Relaxed structures from a DFT study of the etch step (*O)SiF3 + H2O(g) → *OH + SiF3(OH)(g) (H2O breaking the last Si-O back bond; once the site has reacted with 2 HF) on α-cristobalite SiO2(101) with 4.9 single silanols per nm²

They can include metastable forms and reference structures, such as a clean host or a free molecule. Learned potentials proposed many of the starting structures, and made any amorphous part.

A slab (F3H17O63Si32), relaxed in r2SCAN+rVV10 with the first 40 atoms held:
115
Lattice="12.8567 0 0 -2.0524 12.6918 0 0 0 22.5" pbc="T T F"
H 7.08 2.814 6
H 3.353 5.987 6
H -0.375 9.16 6
H 8.755 12.333 6
H 1.73 0.184 6.474
H 10.859 3.357 6.474
H 7.132 6.53 6.474
H 3.405 9.703 6.474
O 5.86 1.102 7.332
O 2.133 4.275 7.332
O 11.262 7.448 7.332
O 7.535 10.621 7.332
Si 6.589 2.542 7.355
Si 2.862 5.715 7.355
Si -0.866 8.888 7.355
Si 8.264 12.061 7.355
Si 2.254 0.295 7.843
O 9.267 0.518 7.774
Si 11.383 3.467 7.843
O 5.539 3.691 7.774
Si 7.656 6.64 7.843
O 1.812 6.864 7.774
Si 3.929 9.813 7.843
O 10.941 10.037 7.774
O 0 2.816 7.898
O 9.129 5.989 7.898
O 5.402 9.162 7.898
O 1.675 12.335 7.898
Si 5.232 0.017 8.345
O 2.383 1.84 8.29
Si 1.505 3.19 8.345
O 11.512 5.013 8.29
Si 10.634 6.363 8.345
O 7.785 8.186 8.29
Si 6.907 9.536 8.345
O 4.058 11.358 8.29
O 7.806 2.577 8.414
O 4.078 5.75 8.414
O 0.351 8.923 8.414
O 9.481 12.096 8.414
Si 9.106 1.719 8.849
O 10.407 2.671 8.866
Si 5.378 4.892 8.852
O 6.678 5.849 8.859
Si 1.649 8.064 8.853
O 2.952 9.021 8.861
Si 10.778 11.237 8.852
O -0.777 12.193 8.86
O 1.535 3.873 9.804
O 10.661 7.051 9.803
O 6.952 10.15 9.832
O 5.25 0.61 9.852
O 5.206 4.3 10.342
O 1.455 7.483 10.346
O 10.553 10.679 10.348
O 8.921 1.123 10.358
H 5.508 12.042 10.886
O 0.094 2.25 11.235
O 9.056 5.564 11.217
Si 9.952 6.908 11.238
O 1.572 11.742 11.215
Si 4.495 0.421 11.277
Si 0.868 3.671 11.252
O 5.384 8.626 11.347
Si 6.222 10 11.265
O 5.218 11.279 11.406
O 3.557 1.708 11.56
O -0.157 4.879 11.568
O 9.007 8.175 11.55
Si 9.472 1.542 11.834
Si 5.679 4.564 11.872
Si 1.911 7.735 11.882
Si 11.024 10.926 11.878
O 9.622 3.136 11.977
O 10.898 0.871 12.143
O 7.157 3.968 12.14
O -0.403 10.228 12.123
O 5.771 6.146 12.173
O 3.368 7.109 12.157
O 2.02 9.315 12.197
O -1.645 12.499 12.189
Si 8.692 4.423 12.306
Si 1.133 10.657 12.346
Si 12.465 1.195 12.368
O 2.03 3.704 12.377
O 11.101 6.842 12.376
Si 4.911 7.493 12.42
O 7.352 10.056 12.415
H 4.151 12.329 12.4
O 5.552 0.355 12.508
Si 3.343 2.821 12.722
Si -0.426 5.987 12.722
Si 8.699 9.225 12.749
O 4.628 3.795 12.83
O 0.835 6.989 12.837
O 8.394 0.968 12.893
O 9.935 10.259 12.868
O -0.138 1.84 13.838
O 8.981 4.957 13.811
O 1.296 11.293 13.834
O 5.091 8.04 13.929
O 2.964 2.106 14.135
H 9.906 4.962 14.097
O -0.805 5.249 14.125
O 8.365 8.449 14.135
H 0.773 1.799 14.165
H 5.986 8.202 14.249
H 2.178 11.271 14.216
Si 7.854 0.9 14.39
H 3.499 1.357 14.414
H -0.344 4.436 14.353
H 8.848 7.648 14.355
F 6.804 2.018 14.697
F 5.139 12.194 14.655
F 9.036 1.07 15.405

A slab (F3H17O63Si32), relaxed in r2SCAN+rVV10 with the first 40 atoms held:
115
Lattice="12.8567 0 0 -2.0524 12.6918 0 0 0 22.5" pbc="T T F"
H 7.08 2.814 6
H 3.353 5.987 6
H -0.375 9.16 6
H 8.755 12.333 6
H 1.73 0.184 6.474
H 10.859 3.357 6.474
H 7.132 6.53 6.474
H 3.405 9.703 6.474
O 5.86 1.102 7.332
O 2.133 4.275 7.332
O 11.262 7.448 7.332
O 7.535 10.621 7.332
Si 6.589 2.542 7.355
Si 2.862 5.715 7.355
Si -0.866 8.888 7.355
Si 8.264 12.061 7.355
Si 2.254 0.295 7.843
O 9.267 0.518 7.774
Si 11.383 3.467 7.843
O 5.539 3.691 7.774
Si 7.656 6.64 7.843
O 1.812 6.864 7.774
Si 3.929 9.813 7.843
O 10.941 10.037 7.774
O 0 2.816 7.898
O 9.129 5.989 7.898
O 5.402 9.162 7.898
O 1.675 12.335 7.898
Si 5.232 0.017 8.345
O 2.383 1.84 8.29
Si 1.505 3.19 8.345
O 11.512 5.013 8.29
Si 10.634 6.363 8.345
O 7.785 8.186 8.29
Si 6.907 9.536 8.345
O 4.058 11.358 8.29
O 7.806 2.577 8.414
O 4.078 5.75 8.414
O 0.351 8.923 8.414
O 9.481 12.096 8.414
Si 9.106 1.719 8.85
Si 10.776 11.237 8.85
O 10.407 2.672 8.866
Si 5.378 4.892 8.852
O 6.678 5.849 8.859
Si 1.649 8.064 8.854
O 2.952 9.021 8.862
O -0.776 12.19 8.862
O 1.542 3.871 9.806
O 10.668 7.051 9.802
O 6.941 10.154 9.831
O 5.255 0.6 9.853
O 5.207 4.299 10.342
O 10.532 10.674 10.341
O 8.928 1.131 10.361
O 1.455 7.494 10.352
H 5.46 12.035 10.965
O 0.134 2.216 11.229
O 9.077 5.534 11.199
Si 9.96 6.887 11.235
Si 4.513 0.436 11.286
Si 0.883 3.65 11.255
O 5.406 8.603 11.349
Si 6.222 9.991 11.27
O 1.599 11.75 11.267
O 5.191 11.241 11.446
O 3.557 1.72 11.524
O -0.16 4.842 11.574
O 9.002 8.141 11.553
Si 9.492 1.528 11.836
Si 5.686 4.552 11.872
Si 1.913 7.719 11.891
Si 11.03 10.895 11.864
O 9.637 3.121 12.013
O 10.923 0.857 12.122
O 7.166 3.954 12.126
O -0.393 10.186 12.057
O 5.778 6.13 12.186
O 3.375 7.098 12.152
O -1.629 12.463 12.2
Si 8.699 4.411 12.302
O 2.009 9.292 12.256
Si 12.489 1.167 12.361
O 2.038 3.695 12.386
O 11.109 6.82 12.372
Si 4.919 7.479 12.422
O 7.37 10.049 12.406
Si 1.13 10.643 12.352
O 5.569 0.442 12.513
H 4.087 12.348 12.534
Si 3.354 2.806 12.714
Si -0.424 5.957 12.722
Si 8.703 9.2 12.745
O 4.638 3.78 12.831
O 0.843 6.954 12.838
O 8.431 0.932 12.898
O 9.957 10.218 12.866
O -0.118 1.817 13.831
O 8.973 4.983 13.799
O 1.297 11.339 13.814
O 5.088 8.027 13.932
O 2.993 2.053 14.112
H 9.894 4.973 14.098
O -0.802 5.225 14.128
O 8.368 8.424 14.133
H 0.793 1.777 14.157
H 5.981 8.208 14.249
H 3.529 1.286 14.342
H -0.363 4.395 14.339
H 8.783 7.573 14.301
Si 7.922 0.895 14.407
H 1.408 10.764 14.574
F 6.929 2.06 14.729
F 5.157 12.219 14.687
F 9.133 1.022 15.395

A slab (F3H17O63Si32), relaxed in r2SCAN+rVV10 with the first 40 atoms held:
115
Lattice="12.8567 0 0 -2.0524 12.6918 0 0 0 22.5" pbc="T T F"
H 7.08 2.814 6
H 3.353 5.987 6
H -0.375 9.16 6
H 8.755 12.333 6
H 1.73 0.184 6.474
H 10.859 3.357 6.474
H 7.132 6.53 6.474
H 3.405 9.703 6.474
O 5.86 1.102 7.332
O 2.133 4.275 7.332
O 11.262 7.448 7.332
O 7.535 10.621 7.332
Si 6.589 2.542 7.355
Si 2.862 5.715 7.355
Si -0.866 8.888 7.355
Si 8.264 12.061 7.355
Si 2.254 0.295 7.843
O 9.267 0.518 7.774
Si 11.383 3.467 7.843
O 5.539 3.691 7.774
Si 7.656 6.64 7.843
O 1.812 6.864 7.774
Si 3.929 9.813 7.843
O 10.941 10.037 7.774
O 0 2.816 7.898
O 9.129 5.989 7.898
O 5.402 9.162 7.898
O 1.675 12.335 7.898
Si 5.232 0.017 8.345
O 2.383 1.84 8.29
Si 1.505 3.19 8.345
O 11.512 5.013 8.29
Si 10.634 6.363 8.345
O 7.785 8.186 8.29
Si 6.907 9.536 8.345
O 4.058 11.358 8.29
O 7.806 2.577 8.414
O 4.078 5.75 8.414
O 0.351 8.923 8.414
O 9.481 12.096 8.414
Si 9.109 1.724 8.841
Si 10.778 11.238 8.847
O 10.41 2.678 8.866
Si 5.376 4.891 8.855
O 6.682 5.842 8.864
Si 1.649 8.062 8.852
O 2.95 9.02 8.864
O -0.773 12.191 8.864
O 1.53 3.896 9.787
O 10.653 7.005 9.825
O 6.938 10.143 9.834
O 5.237 0.605 9.869
O 8.943 1.148 10.341
O 5.182 4.299 10.348
O 1.445 7.471 10.34
O 10.558 10.663 10.338
O 0.245 2.135 11.199
Si 0.886 3.621 11.228
O 9.214 5.332 11.238
Si 4.551 0.425 11.32
Si 9.985 6.758 11.268
O 5.555 8.413 11.274
Si 6.235 9.882 11.269
O 1.749 11.69 11.373
O 3.497 1.626 11.596
O -0.217 4.744 11.58
O 8.97 7.966 11.61
O 5.078 10.963 11.559
Si 9.534 1.348 11.829
H 5.382 11.858 11.767
Si 5.692 4.471 11.878
Si 1.944 7.633 11.872
Si 11.088 10.831 11.856
O 11.019 0.768 12.033
O -0.319 10.144 12.015
O 7.171 3.86 12.07
O 3.418 7.015 12.065
O 9.562 2.901 12.248
O -1.562 12.388 12.246
Si 12.566 1.104 12.333
O 2.067 3.745 12.321
O 5.793 6.018 12.298
O 2.047 9.189 12.292
Si 8.702 4.268 12.357
O 11.15 6.77 12.393
Si 4.953 7.397 12.39
O 7.424 9.99 12.379
Si 1.202 10.555 12.389
O 5.68 0.556 12.498
Si 3.304 2.79 12.72
Si -0.405 5.874 12.734
Si 8.735 9.108 12.74
O 8.561 0.415 12.758
O 4.671 3.644 12.834
O 0.896 6.831 12.815
O 10.018 10.098 12.826
H 6.956 12.466 13.32
O -0.1 1.794 13.794
O 8.893 4.939 13.828
O 5.051 8.036 13.872
O 1.344 11.215 13.867
Si 6.168 0.601 14.014
H 0.816 1.818 14.119
O 2.81 2.165 14.138
H 9.792 4.907 14.184
O -0.757 5.15 14.15
H 5.928 8.239 14.215
O 8.401 8.407 14.17
H -0.375 4.28 14.309
H 8.718 7.51 14.313
F 6.987 1.887 14.365
F 4.856 11.995 14.484
H 3.385 1.542 14.599
H 1.419 10.63 14.623
F 4.918 0.693 14.991

A slab (F3H17O63Si32), relaxed in r2SCAN+rVV10 with the first 40 atoms held:
115
Lattice="12.8567 0 0 -2.0524 12.6918 0 0 0 25" pbc="T T F"
H 7.08 2.814 6
H 3.353 5.987 6
H -0.375 9.16 6
H 8.755 12.333 6
H 1.73 0.184 6.474
H 10.859 3.357 6.474
H 7.132 6.53 6.474
H 3.405 9.703 6.474
O 5.86 1.102 7.332
O 2.133 4.275 7.332
O 11.262 7.448 7.332
O 7.535 10.621 7.332
Si 6.589 2.542 7.355
Si 2.862 5.715 7.355
Si -0.866 8.888 7.355
Si 8.264 12.061 7.355
Si 2.254 0.295 7.843
O 9.267 0.518 7.774
Si 11.383 3.467 7.843
O 5.539 3.691 7.774
Si 7.656 6.64 7.843
O 1.812 6.864 7.774
Si 3.929 9.813 7.843
O 10.941 10.037 7.774
O 0 2.816 7.898
O 9.129 5.989 7.898
O 5.402 9.162 7.898
O 1.675 12.335 7.898
Si 5.232 0.017 8.345
O 2.383 1.84 8.29
Si 1.505 3.19 8.345
O 11.512 5.013 8.29
Si 10.634 6.363 8.345
O 7.785 8.186 8.29
Si 6.907 9.536 8.345
O 4.058 11.358 8.29
O 7.806 2.577 8.414
O 4.078 5.75 8.414
O 0.351 8.923 8.414
O 9.481 12.096 8.414
Si 9.106 1.719 8.85
Si 10.776 11.237 8.85
O 10.407 2.672 8.866
Si 5.378 4.892 8.852
O 6.678 5.849 8.859
Si 1.649 8.064 8.854
O 2.952 9.021 8.862
O -0.776 12.19 8.862
O 1.542 3.871 9.805
O 10.667 7.051 9.803
O 6.941 10.154 9.831
O 5.256 0.6 9.853
O 5.206 4.299 10.343
O 10.532 10.674 10.341
O 8.928 1.13 10.36
O 1.456 7.495 10.353
H 5.458 12.034 10.961
O 0.136 2.216 11.23
O 9.078 5.534 11.2
Si 9.96 6.886 11.236
Si 4.513 0.437 11.286
Si 0.885 3.651 11.256
O 5.407 8.603 11.349
Si 6.222 9.992 11.27
O 1.598 11.75 11.266
O 5.191 11.241 11.445
O 3.558 1.721 11.524
O -0.158 4.844 11.575
O 9.003 8.141 11.555
Si 9.494 1.526 11.836
Si 5.686 4.551 11.872
Si 1.914 7.721 11.891
Si 11.031 10.895 11.864
O 9.637 3.119 12.013
O 10.926 0.856 12.119
O 7.166 3.954 12.126
O -0.393 10.185 12.056
O 5.778 6.13 12.185
O 3.375 7.099 12.152
O -1.627 12.463 12.199
Si 8.7 4.41 12.303
O 2.01 9.293 12.256
Si 12.491 1.167 12.361
O 2.04 3.696 12.387
O 11.11 6.82 12.373
Si 4.92 7.48 12.423
O 7.371 10.051 12.405
Si 1.129 10.644 12.351
O 5.57 0.441 12.512
H 4.088 12.347 12.532
Si 3.355 2.806 12.714
Si -0.422 5.958 12.723
Si 8.703 9.202 12.746
O 4.639 3.779 12.832
O 0.843 6.956 12.839
O 8.435 0.927 12.899
O 9.957 10.218 12.866
O -0.118 1.814 13.832
O 8.973 4.98 13.8
O 1.296 11.341 13.813
O 5.09 8.026 13.933
O 2.992 2.051 14.111
H 9.895 4.971 14.098
O -0.8 5.228 14.13
O 8.365 8.429 14.134
H 0.794 1.777 14.156
H 5.983 8.205 14.249
H 3.522 1.279 14.339
H -0.356 4.402 14.346
H 8.785 7.581 14.308
Si 7.927 0.885 14.407
H 1.398 10.766 14.574
F 6.935 2.049 14.732
F 5.163 12.208 14.683
F 9.137 1.008 15.396

A slab (F3H19O64Si32), relaxed in r2SCAN+rVV10 with the first 40 atoms held:
118
Lattice="12.8567 0 0 -2.0524 12.6918 0 0 0 25" pbc="T T F"
H 7.08 2.814 6
H 3.353 5.987 6
H -0.375 9.16 6
H 8.755 12.333 6
H 1.73 0.184 6.474
H 10.859 3.357 6.474
H 7.132 6.53 6.474
H 3.405 9.703 6.474
O 5.86 1.102 7.332
O 2.133 4.275 7.332
O 11.262 7.448 7.332
O 7.535 10.621 7.332
Si 6.589 2.542 7.355
Si 2.862 5.715 7.355
Si -0.866 8.888 7.355
Si 8.264 12.061 7.355
Si 2.254 0.295 7.843
O 9.267 0.518 7.774
Si 11.383 3.467 7.843
O 5.539 3.691 7.774
Si 7.656 6.64 7.843
O 1.812 6.864 7.774
Si 3.929 9.813 7.843
O 10.941 10.037 7.774
O 0 2.816 7.898
O 9.129 5.989 7.898
O 5.402 9.162 7.898
O 1.675 12.335 7.898
Si 5.232 0.017 8.345
O 2.383 1.84 8.29
Si 1.505 3.19 8.345
O 11.512 5.013 8.29
Si 10.634 6.363 8.345
O 7.785 8.186 8.29
Si 6.907 9.536 8.345
O 4.058 11.358 8.29
O 7.806 2.577 8.414
O 4.078 5.75 8.414
O 0.351 8.923 8.414
O 9.481 12.096 8.414
Si 5.38 4.893 8.849
Si 10.777 11.239 8.85
Si 9.102 1.716 8.851
O 10.407 2.671 8.864
O 6.681 5.847 8.863
Si 1.652 8.066 8.854
O 2.954 9.02 8.864
O -0.774 12.19 8.865
O 5.252 0.647 9.828
O 1.549 3.833 9.826
O 10.674 7.024 9.814
O 6.898 10.188 9.817
O 5.204 4.299 10.342
O 10.545 10.684 10.349
O 8.911 1.141 10.357
O 1.467 7.499 10.357
O 0.119 2.147 11.224
O 9.158 5.429 11.223
Si 4.559 0.426 11.264
Si 0.886 3.573 11.267
Si 9.999 6.812 11.258
O 5.597 8.414 11.259
Si 6.231 9.919 11.263
O 1.739 11.685 11.269
O 3.456 1.597 11.525
O -0.144 4.768 11.603
O 9.017 8.039 11.595
O 5.107 11.027 11.573
Si 9.479 1.432 11.836
Si 5.708 4.466 11.871
Si 1.952 7.684 11.893
Si 11.061 10.86 11.87
O -0.336 10.195 12.025
O 10.915 0.746 12.087
O 9.648 3.011 12.112
O 7.192 3.866 12.092
O 3.435 7.088 12.113
H 6.533 0.355 12.32
Si 8.723 4.323 12.323
O 5.795 6.014 12.303
O 2.037 9.244 12.313
Si 1.19 10.612 12.35
O -1.612 12.42 12.275
Si 12.463 1.108 12.357
O 2.028 3.572 12.421
O 11.167 6.775 12.379
Si 4.993 7.411 12.376
O 7.42 10.005 12.365
O 5.613 0.611 12.472
H 4.722 10.952 12.488
Si 3.364 2.701 12.705
Si -0.378 5.9 12.741
Si 8.727 9.147 12.745
O 4.66 3.656 12.801
O 0.91 6.874 12.832
O 8.442 0.783 12.921
O 10.012 10.13 12.86
O -0.213 1.798 13.824
O 8.93 4.929 13.819
O 5.168 8.073 13.861
O 1.381 11.221 13.856
H 1.125 12.139 13.999
O 3.132 1.934 14.136
O 8.351 8.408 14.148
O 4.268 10.797 14.072
H 9.829 4.879 14.172
O -0.742 5.181 14.157
H 6.081 8.16 14.173
H 4.395 9.85 14.238
H 3.322 10.973 14.195
H 0.639 1.677 14.257
H -0.373 4.306 14.316
H 8.795 7.58 14.356
Si 8.514 0.583 14.514
H 3.89 1.922 14.727
F 6.994 11.859 14.904
F 9.5 1.644 15.126
F 7.107 0.824 15.152

A slab (F3H19O64Si32), relaxed in r2SCAN+rVV10 with the first 40 atoms held:
118
Lattice="12.8567 0 0 -2.0524 12.6918 0 0 0 25" pbc="T T F"
H 7.08 2.814 6
H 3.353 5.987 6
H -0.375 9.16 6
H 8.755 12.333 6
H 1.73 0.184 6.474
H 10.859 3.357 6.474
H 7.132 6.53 6.474
H 3.405 9.703 6.474
O 5.86 1.102 7.332
O 2.133 4.275 7.332
O 11.262 7.448 7.332
O 7.535 10.621 7.332
Si 6.589 2.542 7.355
Si 2.862 5.715 7.355
Si -0.866 8.888 7.355
Si 8.264 12.061 7.355
Si 2.254 0.295 7.843
O 9.267 0.518 7.774
Si 11.383 3.467 7.843
O 5.539 3.691 7.774
Si 7.656 6.64 7.843
O 1.812 6.864 7.774
Si 3.929 9.813 7.843
O 10.941 10.037 7.774
O 0 2.816 7.898
O 9.129 5.989 7.898
O 5.402 9.162 7.898
O 1.675 12.335 7.898
Si 5.232 0.017 8.345
O 2.383 1.84 8.29
Si 1.505 3.19 8.345
O 11.512 5.013 8.29
Si 10.634 6.363 8.345
O 7.785 8.186 8.29
Si 6.907 9.536 8.345
O 4.058 11.358 8.29
O 7.806 2.577 8.414
O 4.078 5.75 8.414
O 0.351 8.923 8.414
O 9.481 12.096 8.414
Si 10.777 11.241 8.842
Si 9.105 1.716 8.852
O 10.408 2.673 8.867
Si 5.377 4.891 8.856
O 6.683 5.841 8.863
Si 1.65 8.066 8.851
O 2.953 9.019 8.864
O -0.772 12.189 8.866
O 5.234 0.625 9.841
O 1.568 3.872 9.804
O 10.645 7.008 9.824
O 6.93 10.177 9.823
O 10.538 10.678 10.335
O 8.945 1.117 10.353
O 5.191 4.309 10.354
O 1.444 7.502 10.35
O 0.317 2.081 11.196
O 5.728 8.279 11.197
Si 4.609 0.34 11.297
Si 0.966 3.562 11.259
O 9.291 5.334 11.306
Si 10.048 6.765 11.304
Si 6.287 9.805 11.258
O 1.804 11.591 11.283
O -0.129 4.68 11.643
O 5.001 10.689 11.638
O 3.529 1.485 11.686
O 9.033 7.957 11.688
Si 9.583 1.332 11.819
Si -1.748 10.808 11.835
H 4.974 11.635 11.842
Si 5.743 4.409 11.876
Si 2.004 7.621 11.865
O -0.301 10.096 11.929
O 11.069 0.727 11.954
O 7.234 3.809 12
O 3.497 7.029 11.958
O 9.646 2.887 12.219
O 5.859 0.376 12.33
Si 12.601 1.061 12.315
Si 5.039 7.346 12.33
Si 1.207 10.51 12.324
O -1.494 12.352 12.278
O 2.143 3.621 12.366
Si 8.747 4.232 12.364
O 5.81 5.935 12.389
O 11.272 6.771 12.361
O 2.088 9.167 12.353
O 7.469 9.962 12.361
Si 3.394 2.685 12.774
O 4.758 3.543 12.824
Si -0.317 5.852 12.755
O 1.01 6.776 12.821
Si 8.788 9.12 12.8
O 10.075 10.103 12.845
O 8.679 0.475 12.873
H 5.666 0.408 13.287
O -0.116 1.752 13.785
O 5.233 8.026 13.797
O 1.235 11.163 13.841
O 8.812 4.798 13.877
H 4.974 8.948 13.893
H 0.436 11.656 14.058
H 0.775 1.777 14.16
O 2.994 2.081 14.232
H 9.673 5.047 14.231
O -0.685 5.179 14.188
H -0.381 4.278 14.339
O 8.603 8.52 14.287
Si 6.645 12.51 14.317
F 5.647 11.295 14.406
H 7.773 8.068 14.47
H 3.681 1.57 14.692
F 8.068 12.029 14.752
H 2.506 12.127 14.782
O 5.016 0.285 14.933
F 8.171 0.838 15.394
H 5.65 0.163 15.647

A slab (F3H19O64Si32), relaxed in r2SCAN+rVV10 with the first 40 atoms held:
118
Lattice="12.8567 0 0 -2.0524 12.6918 0 0 0 25" pbc="T T F"
H 7.08 2.814 6
H 3.353 5.987 6
H -0.375 9.16 6
H 8.755 12.333 6
H 1.73 0.184 6.474
H 10.859 3.357 6.474
H 7.132 6.53 6.474
H 3.405 9.703 6.474
O 5.86 1.102 7.332
O 2.133 4.275 7.332
O 11.262 7.448 7.332
O 7.535 10.621 7.332
Si 6.589 2.542 7.355
Si 2.862 5.715 7.355
Si -0.866 8.888 7.355
Si 8.264 12.061 7.355
Si 2.254 0.295 7.843
O 9.267 0.518 7.774
Si 11.383 3.467 7.843
O 5.539 3.691 7.774
Si 7.656 6.64 7.843
O 1.812 6.864 7.774
Si 3.929 9.813 7.843
O 10.941 10.037 7.774
O 0 2.816 7.898
O 9.129 5.989 7.898
O 5.402 9.162 7.898
O 1.675 12.335 7.898
Si 5.232 0.017 8.345
O 2.383 1.84 8.29
Si 1.505 3.19 8.345
O 11.512 5.013 8.29
Si 10.634 6.363 8.345
O 7.785 8.186 8.29
Si 6.907 9.536 8.345
O 4.058 11.358 8.29
O 7.806 2.577 8.414
O 4.078 5.75 8.414
O 0.351 8.923 8.414
O 9.481 12.096 8.414
Si 10.774 11.238 8.845
Si 9.105 1.717 8.85
O 10.407 2.674 8.865
Si 5.38 4.895 8.853
O 6.682 5.847 8.861
Si 1.649 8.065 8.85
O 2.953 9.018 8.865
O -0.774 12.186 8.866
O 1.542 3.868 9.807
O 10.669 7.034 9.81
O 6.952 10.175 9.82
O 5.237 0.581 9.863
O 1.438 7.49 10.346
O 10.517 10.662 10.331
O 8.938 1.137 10.36
O 5.207 4.331 10.356
O 0.179 2.157 11.214
O 9.148 5.44 11.21
Si 9.984 6.824 11.249
O 5.507 8.465 11.202
Si 6.221 9.923 11.237
Si 4.528 0.415 11.311
Si 0.893 3.61 11.253
O 1.646 11.705 11.349
O 3.52 1.683 11.49
O 5.07 11.015 11.516
O -0.173 4.776 11.59
O 8.996 8.052 11.583
H 5.315 11.933 11.684
Si 9.507 1.449 11.839
Si 5.692 4.525 11.891
Si 1.919 7.683 11.878
Si 11.014 10.849 11.853
O -0.411 10.123 12.035
O 10.961 0.807 12.092
O 9.615 3.029 12.13
O 7.174 3.928 12.126
O 3.399 7.087 12.088
O -1.608 12.404 12.224
Si 8.711 4.356 12.333
O 5.776 6.085 12.302
O 2 9.247 12.286
Si 12.52 1.122 12.35
O 2.046 3.666 12.386
O 11.144 6.787 12.377
Si 4.943 7.467 12.35
O 7.369 9.989 12.378
Si 1.1 10.583 12.365
O 5.567 0.51 12.539
Si 3.356 2.76 12.692
Si -0.405 5.904 12.732
Si 8.691 9.142 12.745
O 4.65 3.717 12.823
O 0.88 6.881 12.829
O 8.491 0.72 12.887
O 9.948 10.162 12.856
H 3.726 12.405 13.085
O -0.093 1.778 13.818
O 8.951 4.987 13.814
O 5.075 8.208 13.796
H 4.328 10.317 13.924
O 1.177 11.21 13.884
H 0.822 1.761 14.135
O 2.992 2.026 14.104
O -0.777 5.191 14.149
O 8.35 8.39 14.146
H 9.856 4.934 14.153
H 5.965 8.299 14.162
O 3.98 11.168 14.228
H 8.707 7.507 14.286
H 3.626 1.375 14.421
H -0.361 4.347 14.351
Si 8.479 0.622 14.491
H 0.495 10.917 14.494
H 3.061 10.993 14.475
F 6.754 11.86 14.962
F 7.108 1.081 15.082
F 9.585 1.576 15.074

A slab (F3H19O64Si32), relaxed in r2SCAN+rVV10 with the first 40 atoms held:
118
Lattice="12.8567 0 0 -2.0524 12.6918 0 0 0 25" pbc="T T F"
H 7.08 2.814 6
H 3.353 5.987 6
H -0.375 9.16 6
H 8.755 12.333 6
H 1.73 0.184 6.474
H 10.859 3.357 6.474
H 7.132 6.53 6.474
H 3.405 9.703 6.474
O 5.86 1.102 7.332
O 2.133 4.275 7.332
O 11.262 7.448 7.332
O 7.535 10.621 7.332
Si 6.589 2.542 7.355
Si 2.862 5.715 7.355
Si -0.866 8.888 7.355
Si 8.264 12.061 7.355
Si 2.254 0.295 7.843
O 9.267 0.518 7.774
Si 11.383 3.467 7.843
O 5.539 3.691 7.774
Si 7.656 6.64 7.843
O 1.812 6.864 7.774
Si 3.929 9.813 7.843
O 10.941 10.037 7.774
O 0 2.816 7.898
O 9.129 5.989 7.898
O 5.402 9.162 7.898
O 1.675 12.335 7.898
Si 5.232 0.017 8.345
O 2.383 1.84 8.29
Si 1.505 3.19 8.345
O 11.512 5.013 8.29
Si 10.634 6.363 8.345
O 7.785 8.186 8.29
Si 6.907 9.536 8.345
O 4.058 11.358 8.29
O 7.806 2.577 8.414
O 4.078 5.75 8.414
O 0.351 8.923 8.414
O 9.481 12.096 8.414
Si 9.106 1.72 8.85
Si 1.643 8.063 8.848
Si 10.779 11.238 8.846
O 10.408 2.672 8.867
Si 5.377 4.893 8.858
O 6.679 5.849 8.859
O 2.953 9.014 8.865
O -0.775 12.192 8.862
O 1.554 3.873 9.804
O 10.678 7.057 9.798
O 5.27 0.602 9.852
O 6.942 10.113 9.852
O 1.373 7.485 10.328
O 10.549 10.67 10.337
O 8.938 1.136 10.365
O 5.214 4.323 10.359
H 5.531 12.001 10.974
O 0.164 2.198 11.214
O 9.117 5.511 11.186
Si 9.995 6.866 11.237
Si 4.555 0.411 11.295
Si 0.909 3.634 11.256
Si 6.275 9.959 11.319
O 1.674 11.706 11.266
O 5.453 8.591 11.479
O 5.268 11.232 11.497
O 3.577 1.672 11.554
O -0.143 4.81 11.592
O 9.028 8.108 11.582
Si 9.525 1.522 11.835
Si 1.923 7.664 11.839
Si 11.093 10.891 11.845
Si 5.697 4.553 11.894
O 3.38 6.996 11.922
O 9.658 3.111 12.043
O -0.336 10.171 12.016
O 10.956 0.842 12.101
O 7.186 3.955 12.119
O 2.059 9.23 12.229
O -1.576 12.458 12.183
Si 12.524 1.151 12.347
Si 8.718 4.408 12.301
O 5.779 6.116 12.275
Si 1.194 10.589 12.336
O 2.068 3.669 12.383
O 11.149 6.804 12.366
O 7.451 10.039 12.433
O 5.63 0.414 12.508
Si 4.846 7.435 12.459
H 4.16 12.328 12.49
Si 3.376 2.777 12.727
Si -0.394 5.935 12.732
O 4.668 3.738 12.839
O 0.887 6.913 12.837
Si 8.793 9.193 12.758
O 8.476 0.914 12.908
O 10.032 10.22 12.86
O -0.097 1.793 13.821
O 8.979 5.013 13.789
O 1.359 11.262 13.809
O 4.691 7.9 13.973
O 2.999 2.043 14.132
H 9.898 5.008 14.097
O -0.789 5.224 14.143
H 0.813 1.762 14.151
H 8.675 7.494 14.237
O 8.594 8.454 14.196
Si 7.996 0.852 14.419
H 3.535 1.283 14.384
H -0.336 4.409 14.384
H 5.308 8.455 14.513
H 1.47 10.669 14.555
F 5.312 12.127 14.703
F 6.945 1.949 14.778
H 7.157 9.169 15.187
H 6.125 10.315 15.276
F 9.209 1.009 15.399
O 6.255 9.383 15.478
